Relaxed structures from a DFT study of these cases:
- tricarbonyl(cycloheptatriene)molybdenum adsorbed on amorphous Ta2O5 with 4.7 OH per nm²
- the reaction O-H* + Mo(cht)(CO)3 → O-Mo(CO)3(cht·H)* (Mo(cht)(CO)3 = tricarbonyl(cycloheptatriene)molybdenum) on amorphous Ta2O5 with 4.7 OH per nm²
- the reaction Mo(cht)(CO)3 → Mo(cht)(CO)2* + CO (Mo(cht)(CO)3 = tricarbonyl(cycloheptatriene)molybdenum) on amorphous Ta2O5 with 4.7 OH per nm²

They can include metastable forms and reference structures, such as a clean host or a free molecule. Learned potentials proposed many of the starting structures, and made any amorphous part.

A slab (C10H20MoO69Ta24), relaxed in r2SCAN+rVV10 with the first 49 atoms held:
124
Lattice="11.1278 0 0 -0.443 11.4116 0 0 0 32.5" pbc="T T F"
H 3.724 9.519 6
H 2.882 7.387 6.176
O 2.842 9.295 6.318
O 2.924 6.495 6.567
H 0.595 9.244 6.573
H 1.854 0.684 7.546
O 0.745 9.534 7.479
H 6.773 5.905 7.679
O 9.882 7.999 7.74
O 7.698 6.181 7.752
O 4.599 10.292 7.785
O 2.536 0.328 8.125
O 4.84 5.154 8.054
Ta 2.679 9.712 8.248
Ta 3.183 6.081 8.387
O 7.596 0.341 8.471
O 9.711 10.951 8.577
H 5.228 4.592 8.747
O 1.61 5.16 8.701
O 10.525 2.332 8.774
O 10.202 5.142 8.752
Ta 9.133 6.652 8.841
O 3.209 7.957 8.753
Ta 5.841 0.005 9.033
O 1.934 2.64 8.963
Ta 10.502 9.309 9.037
O 4.866 1.625 9.154
Ta 9.224 1.087 9.33
Ta 0.372 3.85 9.551
O 7.918 2.576 9.663
O 1.227 9.526 9.707
Ta 3.028 1.444 9.814
O 8.508 8.423 9.819
O 3.427 10.754 9.916
O -0.254 7.551 10.128
O 3.652 5.792 10.381
O 8.093 5.994 10.474
O 5.946 4.169 10.618
O 5.814 10.594 10.649
Ta 7.89 4.029 10.814
O 9.86 3.814 10.904
O 9.649 0.663 11.041
O 5.704 8.032 10.97
O 10.435 9.963 11.014
O 1.763 1.004 11.234
O 3.557 2.826 11.165
O 1.224 3.877 11.188
Ta 7.494 7.897 11.373
O 2.809 8.551 11.393
Ta 0.809 8.418 11.549
Ta 4.328 4.616 11.554
Ta 4.377 9.516 11.607
Ta -0.209 11.403 12.215
O 1.229 6.754 12.408
O 7.708 9.403 12.474
O 3.78 11.216 12.502
O -0.046 2.031 12.56
O 8.009 3.511 12.589
Ta 1.952 2.715 12.709
O 10.21 8.089 12.719
O 0.986 9.977 12.725
O 2.918 4.598 12.944
O 5.369 5.531 12.884
Ta 10.039 3.592 12.976
O 9.971 5.43 12.989
O 7.697 6.824 12.998
O 4.838 9.02 13.348
O 1.625 0.864 13.733
O 3.557 2.289 13.692
O 9.705 11.111 13.71
O 0.796 3.913 13.851
Ta 1.741 5.825 14.027
Ta 3.472 0.369 14.07
Ta 9.653 7.01 14.088
O 3.048 7.167 14.235
Ta 8.198 10.148 14.175
O 6.687 11.28 14.245
Ta 6.475 5.97 14.331
O 9.412 3.166 14.752
O 0.153 6.65 14.923
O 2.873 10.049 14.949
O 8.671 8.48 14.966
O 8.325 5.67 15.141
Ta 4.002 8.529 15.127
O 6.248 4.322 15.282
O 5.657 7.278 15.261
O 4.789 0.782 15.475
H 10.972 1.702 15.78
Ta 7.993 3.764 15.847
O 2.386 5.25 15.8
H 0.228 10.925 15.865
Ta 6.499 0.306 16.06
O 7.34 2.021 16.155
O 5.312 9.744 16.236
O 7.984 10.721 16.178
H 2.07 4.463 16.254
C 0.62 1.52 16.515
C 1.115 0.208 16.569
H 3.002 6.934 16.814
O 3.341 7.847 16.787
H 8.304 10.185 16.914
H 5.628 9.302 17.032
C 0.908 2.601 17.413
H 0.195 3.422 17.382
H 3.736 2.008 17.471
H 1.669 9.971 17.496
C 1.623 11.055 17.488
O 8.52 4.171 17.6
O 6.426 0.194 17.977
H 8.464 3.539 18.334
C 2.809 0.32 18.425
C 3.139 1.792 18.367
C 1.885 2.632 18.393
H 7.043 0.637 18.572
Mo 0.339 0.733 18.71
O 9.346 9.522 18.742
C 10.041 10.449 18.802
C 9.698 1.439 19.006
H 1.858 3.469 19.081
H 2.921 11.127 19.133
O 8.596 1.8 19.197
H 3.754 2.046 19.228
C 0.663 0.799 20.676
O 0.888 0.856 21.801

A slab (C10H20MoO69Ta24), relaxed in r2SCAN+rVV10 with the first 49 atoms held:
124
Lattice="11.1278 0 0 -0.443 11.4116 0 0 0 32.5" pbc="T T F"
H 3.724 9.519 6
H 2.882 7.387 6.176
O 2.842 9.295 6.318
O 2.924 6.495 6.567
H 0.595 9.244 6.573
H 1.854 0.684 7.546
O 0.745 9.534 7.479
H 6.773 5.905 7.679
O 9.882 7.999 7.74
O 7.698 6.181 7.752
O 4.599 10.292 7.785
O 2.536 0.328 8.125
O 4.84 5.154 8.054
Ta 2.679 9.712 8.248
Ta 3.183 6.081 8.387
O 7.596 0.341 8.471
O 9.711 10.951 8.577
H 5.228 4.592 8.747
O 1.61 5.16 8.701
O 10.525 2.332 8.774
O 10.202 5.142 8.752
Ta 9.133 6.652 8.841
O 3.209 7.957 8.753
Ta 5.841 0.005 9.033
O 1.934 2.64 8.963
Ta 10.502 9.309 9.037
O 4.866 1.625 9.154
Ta 9.224 1.087 9.33
Ta 0.372 3.85 9.551
O 7.918 2.576 9.663
O 1.227 9.526 9.707
Ta 3.028 1.444 9.814
O 8.508 8.423 9.819
O 3.427 10.754 9.916
O -0.254 7.551 10.128
O 3.652 5.792 10.381
O 8.093 5.994 10.474
O 5.946 4.169 10.618
O 5.814 10.594 10.649
Ta 7.89 4.029 10.814
O 9.86 3.814 10.904
O 9.649 0.663 11.041
O 5.704 8.032 10.97
O 10.435 9.963 11.014
O 1.763 1.004 11.234
O 3.557 2.826 11.165
O 1.224 3.877 11.188
Ta 7.494 7.897 11.373
O 2.809 8.551 11.393
Ta 4.326 4.614 11.556
Ta 0.803 8.42 11.556
Ta 4.375 9.51 11.59
Ta -0.213 11.406 12.217
O 1.237 6.777 12.444
O 7.699 9.413 12.46
O 3.76 11.177 12.511
O -0.039 2.032 12.562
O 8.007 3.508 12.58
Ta 1.959 2.705 12.717
O 10.191 8.091 12.715
O 0.995 9.983 12.721
O 5.374 5.522 12.883
Ta 10.034 3.594 12.974
O 2.925 4.575 12.965
O 9.977 5.433 13.01
O 7.685 6.829 12.999
O 4.835 8.99 13.335
O 3.574 2.246 13.678
O 9.7 11.106 13.688
O 1.615 0.86 13.774
O 0.797 3.908 13.854
Ta 1.699 5.788 14.041
Ta 3.454 0.333 14.077
Ta 9.639 7.025 14.101
O 3.07 7.106 14.236
Ta 8.185 10.17 14.156
O 6.699 11.323 14.232
Ta 6.493 5.942 14.328
O 9.375 3.195 14.73
O 0.144 6.698 14.924
O 8.627 8.496 14.961
O 2.895 10.007 14.987
O 8.325 5.688 15.147
Ta 4.022 8.485 15.084
O 6.303 4.265 15.216
O 5.613 7.171 15.336
O 4.799 0.74 15.46
Ta 8.024 3.757 15.901
O 2.246 5.249 15.857
O 5.48 9.657 16.049
Ta 6.521 0.33 16.065
O 8.002 10.788 16.16
O 7.311 2.037 16.265
H 2.679 5.971 16.342
H 4.675 3.142 16.37
H 6.139 9.066 16.432
O 3.319 7.89 16.819
H 8.452 10.417 16.923
O 10.583 2.143 16.994
H 3.031 1.601 17.239
H 4.96 5.352 17.158
C 4.226 3.394 17.322
H 2.58 8.303 17.27
C 0.253 2.906 17.356
O 8.424 4.344 17.619
C 4.383 4.67 17.773
O 6.302 0.097 17.949
C 3.351 2.4 17.899
H 9.03 5.059 17.888
O 10.452 6.209 18.037
C 0.238 5.472 18.057
Mo 1.563 4.07 18.209
H 5.529 10.75 18.432
H 3.522 6.345 18.823
C 3.658 5.269 18.873
C 3.006 2.313 19.226
H 2.387 1.485 19.548
C 0.646 3.622 19.83
C 3.232 4.602 19.995
H 4.751 3.093 20.216
C 3.659 3.183 20.27
O 0.082 3.363 20.811
H 2.734 5.161 20.778
H 3.337 2.88 21.265

A slab (C10H20MoO69Ta24), relaxed in r2SCAN+rVV10 with the first 49 atoms held:
124
Lattice="11.1278 0 0 -0.443 11.4116 0 0 0 32.5" pbc="T T F"
H 3.724 9.519 6
H 2.882 7.387 6.176
O 2.842 9.295 6.318
O 2.924 6.495 6.567
H 0.595 9.244 6.573
H 1.854 0.684 7.546
O 0.745 9.534 7.479
H 6.773 5.905 7.679
O 9.882 7.999 7.74
O 7.698 6.181 7.752
O 4.599 10.292 7.785
O 2.536 0.328 8.125
O 4.84 5.154 8.054
Ta 2.679 9.712 8.248
Ta 3.183 6.081 8.387
O 7.596 0.341 8.471
O 9.711 10.951 8.577
H 5.228 4.592 8.747
O 1.61 5.16 8.701
O 10.525 2.332 8.774
O 10.202 5.142 8.752
Ta 9.133 6.652 8.841
O 3.209 7.957 8.753
Ta 5.841 0.005 9.033
O 1.934 2.64 8.963
Ta 10.502 9.309 9.037
O 4.866 1.625 9.154
Ta 9.224 1.087 9.33
Ta 0.372 3.85 9.551
O 7.918 2.576 9.663
O 1.227 9.526 9.707
Ta 3.028 1.444 9.814
O 8.508 8.423 9.819
O 3.427 10.754 9.916
O -0.254 7.551 10.128
O 3.652 5.792 10.381
O 8.093 5.994 10.474
O 5.946 4.169 10.618
O 5.814 10.594 10.649
Ta 7.89 4.029 10.814
O 9.86 3.814 10.904
O 9.649 0.663 11.041
O 5.704 8.032 10.97
O 10.435 9.963 11.014
O 1.763 1.004 11.234
O 3.557 2.826 11.165
O 1.224 3.877 11.188
Ta 7.494 7.897 11.373
O 2.809 8.551 11.393
Ta 0.809 8.418 11.549
Ta 4.328 4.616 11.554
Ta 4.377 9.516 11.607
Ta -0.209 11.403 12.215
O 1.229 6.755 12.409
O 7.708 9.404 12.473
O 3.779 11.216 12.502
O -0.046 2.031 12.56
O 8.009 3.511 12.589
Ta 1.952 2.715 12.709
O 10.209 8.09 12.72
O 0.986 9.977 12.725
O 2.918 4.598 12.945
O 5.369 5.531 12.883
Ta 10.038 3.592 12.976
O 9.971 5.43 12.988
O 7.697 6.824 12.998
O 4.838 9.02 13.348
O 1.625 0.863 13.732
O 3.557 2.289 13.693
O 9.705 11.111 13.71
O 0.796 3.913 13.851
Ta 1.742 5.825 14.027
Ta 3.472 0.369 14.07
Ta 9.653 7.01 14.088
O 3.05 7.166 14.233
Ta 8.199 10.147 14.174
O 6.687 11.278 14.247
Ta 6.475 5.971 14.331
O 9.411 3.166 14.752
O 0.153 6.649 14.923
O 8.671 8.48 14.967
O 2.873 10.048 14.95
O 8.325 5.67 15.141
Ta 4.002 8.529 15.127
O 6.247 4.323 15.282
O 5.658 7.279 15.261
O 4.789 0.782 15.475
H 10.949 1.671 15.767
Ta 7.991 3.764 15.847
O 2.386 5.254 15.801
H 0.237 10.908 15.885
Ta 6.499 0.306 16.061
O 7.338 2.022 16.154
O 5.311 9.744 16.237
O 7.986 10.723 16.179
H 2.062 4.474 16.261
C 0.605 1.515 16.498
C 1.119 0.21 16.573
H 3.001 6.932 16.81
O 3.341 7.845 16.786
H 8.311 10.193 16.916
H 5.629 9.3 17.032
H 0.161 3.426 17.332
H 3.724 2.064 17.423
C 0.885 2.616 17.373
H 1.703 10.005 17.522
C 1.643 11.089 17.494
O 8.518 4.171 17.6
O 6.428 0.196 17.978
C 3.135 1.855 18.326
C 1.87 2.679 18.345
H 8.462 3.538 18.333
C 2.828 0.38 18.412
H 7.048 0.638 18.571
Mo 0.353 0.766 18.708
O 9.399 9.531 18.795
C 10.079 10.468 18.835
C 9.703 1.449 19.002
H 1.836 3.528 19.018
H 2.953 11.209 19.127
O 8.597 1.796 19.193
H 3.751 2.134 19.179
C 0.688 0.885 20.671
O 0.921 0.97 21.792

A slab (C10H20MoO69Ta24), relaxed in r2SCAN+rVV10 with the first 49 atoms held:
124
Lattice="11.1278 0 0 -0.443 11.4116 0 0 0 32.5" pbc="T T F"
H 3.724 9.519 6
H 2.882 7.387 6.176
O 2.842 9.295 6.318
O 2.924 6.495 6.567
H 0.595 9.244 6.573
H 1.854 0.684 7.546
O 0.745 9.534 7.479
H 6.773 5.905 7.679
O 9.882 7.999 7.74
O 7.698 6.181 7.752
O 4.599 10.292 7.785
O 2.536 0.328 8.125
O 4.84 5.154 8.054
Ta 2.679 9.712 8.248
Ta 3.183 6.081 8.387
O 7.596 0.341 8.471
O 9.711 10.951 8.577
H 5.228 4.592 8.747
O 1.61 5.16 8.701
O 10.525 2.332 8.774
O 10.202 5.142 8.752
Ta 9.133 6.652 8.841
O 3.209 7.957 8.753
Ta 5.841 0.005 9.033
O 1.934 2.64 8.963
Ta 10.502 9.309 9.037
O 4.866 1.625 9.154
Ta 9.224 1.087 9.33
Ta 0.372 3.85 9.551
O 7.918 2.576 9.663
O 1.227 9.526 9.707
Ta 3.028 1.444 9.814
O 8.508 8.423 9.819
O 3.427 10.754 9.916
O -0.254 7.551 10.128
O 3.652 5.792 10.381
O 8.093 5.994 10.474
O 5.946 4.169 10.618
O 5.814 10.594 10.649
Ta 7.89 4.029 10.814
O 9.86 3.814 10.904
O 9.649 0.663 11.041
O 5.704 8.032 10.97
O 10.435 9.963 11.014
O 1.763 1.004 11.234
O 3.557 2.826 11.165
O 1.224 3.877 11.188
Ta 7.494 7.897 11.373
O 2.809 8.551 11.393
Ta 0.807 8.445 11.545
Ta 4.332 4.612 11.556
Ta 4.381 9.506 11.602
Ta 0.229 0.007 12.217
O 1.255 6.765 12.431
O 7.711 9.409 12.466
O 3.784 11.191 12.509
O -0.044 2.033 12.569
O 7.992 3.527 12.573
Ta 1.953 2.711 12.723
O 10.246 8.095 12.744
O 1.007 9.998 12.706
O 5.4 5.498 12.885
Ta 10.024 3.599 12.985
O 2.935 4.584 12.985
O 9.996 5.444 13
O 7.722 6.829 12.998
O 4.826 8.957 13.329
O 3.567 2.264 13.698
O 9.706 11.107 13.694
O 1.623 0.861 13.77
O 0.794 3.918 13.838
Ta 1.697 5.824 14.006
Ta 3.47 0.339 14.075
Ta 9.656 7.016 14.111
Ta 8.194 10.166 14.162
Ta 6.548 5.903 14.318
O 3.091 7.062 14.3
O 6.703 11.313 14.255
O 9.324 3.213 14.697
O 0.171 6.668 14.945
O 8.648 8.496 14.964
O 2.924 10.014 14.959
Ta 4.039 8.487 15.127
O 6.384 4.212 15.195
O 8.381 5.69 15.163
O 5.668 7.151 15.29
O 4.815 0.745 15.464
O 2.173 5.184 15.936
Ta 8.063 3.773 16.015
H 3.116 4.955 16.009
Ta 6.534 0.346 16.085
O 5.473 9.632 16.084
O 8.004 10.774 16.178
O 7.302 2.048 16.328
H 4.692 3.064 16.334
H 6.164 9.05 16.423
H 2.541 2.033 16.832
H 2.731 7.135 16.837
O 3.325 7.898 16.815
H 8.428 10.358 16.934
O 9.847 2.893 17.176
C 4.145 3.446 17.188
C 10.858 3.512 17.341
H 5.369 5.157 17.285
C 2.961 2.701 17.577
C 4.521 4.638 17.715
O 7.919 4.678 17.668
Mo 1.226 4.477 17.901
C -0.012 6.001 17.853
O 10.26 6.784 17.918
O 6.281 0.07 17.961
H 8.519 5.285 18.112
H 5.438 10.711 18.369
C 3.775 5.347 18.736
H 3.795 6.432 18.697
C 2.505 2.591 18.873
H 1.749 1.851 19.107
C 0.414 4.15 19.631
C 3.154 4.742 19.781
H 4.305 2.943 19.988
C 3.252 3.255 20.001
H 2.659 5.35 20.529
O -0.12 3.961 20.642
H 2.817 2.982 20.96

A slab (C10H20MoO69Ta24), relaxed in r2SCAN+rVV10 with the first 49 atoms held:
124
Lattice="11.1278 0 0 -0.443 11.4116 0 0 0 32.5" pbc="T T F"
H 3.724 9.519 6
H 2.882 7.387 6.176
O 2.842 9.295 6.318
O 2.924 6.495 6.567
H 0.595 9.244 6.573
H 1.854 0.684 7.546
O 0.745 9.534 7.479
H 6.773 5.905 7.679
O 9.882 7.999 7.74
O 7.698 6.181 7.752
O 4.599 10.292 7.785
O 2.536 0.328 8.125
O 4.84 5.154 8.054
Ta 2.679 9.712 8.248
Ta 3.183 6.081 8.387
O 7.596 0.341 8.471
O 9.711 10.951 8.577
H 5.228 4.592 8.747
O 1.61 5.16 8.701
O 10.525 2.332 8.774
O 10.202 5.142 8.752
Ta 9.133 6.652 8.841
O 3.209 7.957 8.753
Ta 5.841 0.005 9.033
O 1.934 2.64 8.963
Ta 10.502 9.309 9.037
O 4.866 1.625 9.154
Ta 9.224 1.087 9.33
Ta 0.372 3.85 9.551
O 7.918 2.576 9.663
O 1.227 9.526 9.707
Ta 3.028 1.444 9.814
O 8.508 8.423 9.819
O 3.427 10.754 9.916
O -0.254 7.551 10.128
O 3.652 5.792 10.381
O 8.093 5.994 10.474
O 5.946 4.169 10.618
O 5.814 10.594 10.649
Ta 7.89 4.029 10.814
O 9.86 3.814 10.904
O 9.649 0.663 11.041
O 5.704 8.032 10.97
O 10.435 9.963 11.014
O 1.763 1.004 11.234
O 3.557 2.826 11.165
O 1.224 3.877 11.188
Ta 7.494 7.897 11.373
O 2.809 8.551 11.393
Ta 0.809 8.425 11.547
Ta 4.328 4.614 11.552
Ta 4.366 9.532 11.621
Ta -0.21 11.407 12.212
O 1.235 6.758 12.411
O -0.052 2.036 12.534
O 7.717 9.403 12.464
O 8.008 3.523 12.592
O 3.714 11.164 12.585
Ta 1.951 2.701 12.712
O 10.21 8.09 12.713
O 0.984 9.972 12.728
O 5.376 5.516 12.886
Ta 10.042 3.583 12.974
O 2.926 4.585 12.952
O 9.989 5.425 12.985
O 7.712 6.817 12.996
O 4.852 8.994 13.351
O 1.577 0.859 13.726
O 3.536 2.253 13.706
O 9.7 11.112 13.689
O 0.796 3.909 13.848
Ta 1.748 5.819 14.015
Ta 9.667 6.999 14.075
Ta 3.402 0.347 14.156
O 3.068 7.146 14.233
Ta 8.217 10.136 14.164
O 6.68 11.235 14.24
Ta 6.502 5.946 14.322
O 9.404 3.133 14.742
O 0.164 6.666 14.925
O 8.69 8.474 14.971
O 2.882 9.997 15.015
O 8.352 5.659 15.145
Ta 4.044 8.502 15.119
O 6.28 4.309 15.292
O 5.712 7.264 15.255
O 4.822 0.759 15.465
O 2.377 5.257 15.806
Ta 8.023 3.75 15.855
Ta 6.523 0.301 16.043
O 8.052 10.795 16.135
O 7.337 2.019 16.186
O 5.355 9.725 16.229
H 2.024 4.482 16.251
O 2.161 0.901 16.394
H 3.117 6.811 16.744
H 0.861 8.773 16.74
O 3.446 7.732 16.781
H 8.546 10.485 16.901
H 9.643 8.755 17.012
H 5.732 9.269 16.988
C 1.555 0.368 17.229
O 8.571 4.168 17.61
C 0.475 8.821 17.754
C 10.236 8.819 17.918
O 6.529 0.094 17.978
H 8.849 3.469 18.215
H 2.498 8.842 18.418
H 7.123 0.652 18.488
C 10.209 0.742 18.556
O 9.298 1.467 18.558
C 1.481 8.969 18.768
Mo 0.184 10.964 18.756
H 8.464 8.592 19.077
C 9.543 8.546 19.229
H 9.771 7.533 19.583
C 1.42 1.038 19.761
C 1.307 9.382 20.093
O 1.9 1.922 20.326
C 9.935 9.579 20.256
H 2.217 9.555 20.655
C 0.083 9.743 20.754
H 9.133 10.059 20.807
H 0.201 10.304 21.674

A slab (C10H20MoO69Ta24), relaxed in r2SCAN+rVV10 with the first 49 atoms held:
124
Lattice="11.1278 0 0 -0.443 11.4116 0 0 0 32.5" pbc="T T F"
H 3.724 9.519 6
H 2.882 7.387 6.176
O 2.842 9.295 6.318
O 2.924 6.495 6.567
H 0.595 9.244 6.573
H 1.854 0.684 7.546
O 0.745 9.534 7.479
H 6.773 5.905 7.679
O 9.882 7.999 7.74
O 7.698 6.181 7.752
O 4.599 10.292 7.785
O 2.536 0.328 8.125
O 4.84 5.154 8.054
Ta 2.679 9.712 8.248
Ta 3.183 6.081 8.387
O 7.596 0.341 8.471
O 9.711 10.951 8.577
H 5.228 4.592 8.747
O 1.61 5.16 8.701
O 10.525 2.332 8.774
O 10.202 5.142 8.752
Ta 9.133 6.652 8.841
O 3.209 7.957 8.753
Ta 5.841 0.005 9.033
O 1.934 2.64 8.963
Ta 10.502 9.309 9.037
O 4.866 1.625 9.154
Ta 9.224 1.087 9.33
Ta 0.372 3.85 9.551
O 7.918 2.576 9.663
O 1.227 9.526 9.707
Ta 3.028 1.444 9.814
O 8.508 8.423 9.819
O 3.427 10.754 9.916
O -0.254 7.551 10.128
O 3.652 5.792 10.381
O 8.093 5.994 10.474
O 5.946 4.169 10.618
O 5.814 10.594 10.649
Ta 7.89 4.029 10.814
O 9.86 3.814 10.904
O 9.649 0.663 11.041
O 5.704 8.032 10.97
O 10.435 9.963 11.014
O 1.763 1.004 11.234
O 3.557 2.826 11.165
O 1.224 3.877 11.188
Ta 7.494 7.897 11.373
O 2.809 8.551 11.393
Ta 4.326 4.614 11.554
Ta 0.816 8.41 11.55
Ta 4.375 9.525 11.606
Ta -0.205 11.398 12.214
O 1.241 6.733 12.39
O 7.723 9.4 12.472
O 3.782 11.232 12.502
O -0.053 2.024 12.556
O 8.001 3.512 12.589
Ta 1.943 2.718 12.707
O 0.996 9.977 12.716
O 10.244 8.087 12.75
O 2.917 4.608 12.947
O 5.375 5.523 12.886
Ta 10.034 3.586 12.976
O 9.96 5.431 12.991
O 7.708 6.83 13.002
O 4.844 9.039 13.347
O 1.631 0.87 13.727
O 3.546 2.316 13.715
O 9.718 11.102 13.713
O 0.777 3.916 13.818
Ta 1.728 5.826 14.032
Ta 3.482 0.39 14.074
Ta 9.661 6.998 14.099
O 2.982 7.247 14.227
Ta 8.21 10.144 14.177
O 6.701 11.281 14.239
Ta 6.48 5.975 14.33
O 9.411 3.167 14.753
O 0.165 6.606 14.954
O 8.673 8.469 14.965
O 2.869 10.08 14.958
O 8.326 5.673 15.147
Ta 3.987 8.55 15.114
O 5.627 7.27 15.242
O 6.243 4.335 15.299
O 4.808 0.8 15.472
O 2.457 5.138 15.72
H 3.154 4.481 15.802
H 0.101 1.908 15.876
Ta 7.996 3.767 15.854
H 0.317 11.072 15.856
Ta 6.515 0.304 16.055
O 7.345 2.026 16.154
O 5.319 9.754 16.229
O 7.996 10.719 16.172
C 1.231 0.279 16.612
C 0.833 1.626 16.625
O 3.367 7.883 16.805
H 3.026 6.977 16.864
H 8.315 10.19 16.914
H 5.597 9.322 17.045
H 1.63 9.921 17.466
C 1.658 11.004 17.527
C 1.164 2.629 17.594
H 0.535 3.512 17.572
O 8.515 4.177 17.604
H 3.935 1.824 17.743
O 6.458 0.195 17.974
H 8.511 3.529 18.327
C 2.849 0.15 18.535
H 7.085 0.635 18.561
C 3.279 1.595 18.592
C 2.088 2.522 18.615
O 9.311 9.579 18.645
C 10.038 10.48 18.746
Mo 0.408 0.718 18.755
C 9.78 1.47 19.013
O 8.674 1.834 19.176
H 2.886 10.873 19.22
H 2.093 3.319 19.349
H 3.866 1.749 19.496
C 0.662 0.692 20.731
O 0.851 0.692 21.864

A slab (H12O66Ta24), relaxed in r2SCAN+rVV10 with the first 49 atoms held:
102
Lattice="11.1278 0 0 -0.443 11.4116 0 0 0 32.5" pbc="T T F"
H 3.724 9.519 6
H 2.882 7.387 6.176
O 2.842 9.295 6.318
O 2.924 6.495 6.567
H 0.595 9.244 6.573
H 1.854 0.684 7.546
O 0.745 9.534 7.479
H 6.773 5.905 7.679
O 9.882 7.999 7.74
O 7.698 6.181 7.752
O 4.599 10.292 7.785
O 2.536 0.328 8.125
O 4.84 5.154 8.054
Ta 2.679 9.712 8.248
Ta 3.183 6.081 8.387
O 7.596 0.341 8.471
O 9.711 10.951 8.577
H 5.228 4.592 8.747
O 1.61 5.16 8.701
O 10.525 2.332 8.774
O 10.202 5.142 8.752
Ta 9.133 6.652 8.841
O 3.209 7.957 8.753
Ta 5.841 0.005 9.033
O 1.934 2.64 8.963
Ta 10.502 9.309 9.037
O 4.866 1.625 9.154
Ta 9.224 1.087 9.33
Ta 0.372 3.85 9.551
O 7.918 2.576 9.663
O 1.227 9.526 9.707
Ta 3.028 1.444 9.814
O 8.508 8.423 9.819
O 3.427 10.754 9.916
O -0.254 7.551 10.128
O 3.652 5.792 10.381
O 8.093 5.994 10.474
O 5.946 4.169 10.618
O 5.814 10.594 10.649
Ta 7.89 4.029 10.814
O 9.86 3.814 10.904
O 9.649 0.663 11.041
O 5.704 8.032 10.97
O 10.435 9.963 11.014
O 1.763 1.004 11.234
O 3.557 2.826 11.165
O 1.224 3.877 11.188
Ta 7.494 7.897 11.373
O 2.809 8.551 11.393
Ta 0.809 8.422 11.547
Ta 4.325 4.611 11.551
Ta 4.375 9.519 11.608
Ta -0.206 11.403 12.214
O 1.224 6.757 12.404
O 7.7 9.404 12.472
O 3.764 11.209 12.503
O -0.046 2.03 12.558
O 8.005 3.505 12.585
Ta 1.948 2.719 12.716
O 10.205 8.09 12.716
O 0.994 9.983 12.72
O 2.915 4.603 12.947
O 5.37 5.515 12.885
Ta 10.034 3.585 12.978
O 9.956 5.424 12.994
O 7.696 6.822 12.999
O 4.843 9.026 13.351
O 3.56 2.288 13.676
O 9.702 11.105 13.692
O 1.617 0.873 13.767
O 0.786 3.922 13.847
Ta 1.742 5.835 14.023
Ta 3.464 0.369 14.075
Ta 9.651 7.011 14.085
O 3.036 7.186 14.242
Ta 8.206 10.148 14.167
O 6.697 11.303 14.24
Ta 6.483 5.955 14.324
O 9.381 3.144 14.748
O 0.148 6.649 14.917
O 8.671 8.484 14.968
O 2.884 10.065 14.979
Ta 4.012 8.539 15.13
O 8.329 5.669 15.153
O 5.66 7.262 15.24
O 6.272 4.292 15.273
O 4.81 0.807 15.451
O 2.373 5.264 15.803
Ta 8.007 3.766 15.864
Ta 6.51 0.324 16.039
O 5.35 9.756 16.21
O 8.015 10.751 16.16
O 7.346 2.03 16.271
H 1.98 4.52 16.266
H 3.071 6.926 16.833
O 3.416 7.835 16.798
H 8.289 10.174 16.878
H 5.514 9.407 17.094
O 8.547 4.257 17.608
O 6.429 0.07 17.97
H 8.695 3.687 18.364
H 6.854 0.68 18.575
